Relaxed surfaces of Ti4CO (R-3m)

Miller indices refer to the conventional cell with roughly a = 3.0 Å, c = 28.2 Å. A slab's termination, or an adsorbate's site, needn't be the most stable one. Unless it was free, the lattice is the bulk crystal's, which may come from another functional.

A (0001) slab (4 C, 4 O and 16 Ti atoms), relaxed in r2SCAN:
24
Lattice="3.0326 0 0 0 5.2527 0 0 0 36.3434" pbc="T T F"
O 1.516 4.447 9.629
Ti 0 0.535 9.824
Ti 0 3.135 9.81
Ti 1.516 4.409 12.162
Ti 0 1.801 12.261
C 0 0.027 13.377
C 1.516 2.676 13.384
Ti 1.516 0.902 14.587
Ti 0 3.555 14.588
Ti 0 1.745 16.964
Ti 1.516 4.372 16.958
O 0 0.003 18.182
O 1.516 2.629 18.182
Ti 1.516 0.886 19.405
Ti 0 3.513 19.399
Ti 0 1.702 21.775
Ti 1.516 4.355 21.777
C 1.516 2.581 22.979
C 0 5.23 22.987
Ti 0 3.456 24.103
Ti 1.516 0.848 24.201
Ti 0 4.722 26.539
Ti 0 2.122 26.554
O 1.516 0.81 26.734

A (0001) slab with O beyond the crystal's formula (1 C, 2 O and 4 Ti atoms), relaxed in r2SCAN:
7
Lattice="3.0326 0 0 -1.5163 2.6263 0 0 0 24.3325" pbc="T T F"
O 0 0 7.656
Ti 1.516 0.875 8.428
Ti 0 0 11.013
C 1.516 0.875 12.163
Ti 0 1.751 13.314
Ti 1.516 0.875 15.899
O 0 1.751 16.67

A (0001) slab with CTi2 beyond the crystal's formula (2 C, 1 O and 6 Ti atoms), relaxed in r2SCAN:
9
Lattice="3.0326 0 0 -1.5163 2.6263 0 0 0 26.6319" pbc="T T F"
Ti 0 0 7.366
C 1.516 0.875 8.475
Ti 0 1.751 9.663
Ti 1.516 0.875 12.127
O 0 1.751 13.319
Ti 0 0 14.51
Ti 0 1.751 16.975
C 0 0 18.162
Ti 1.516 0.875 19.271
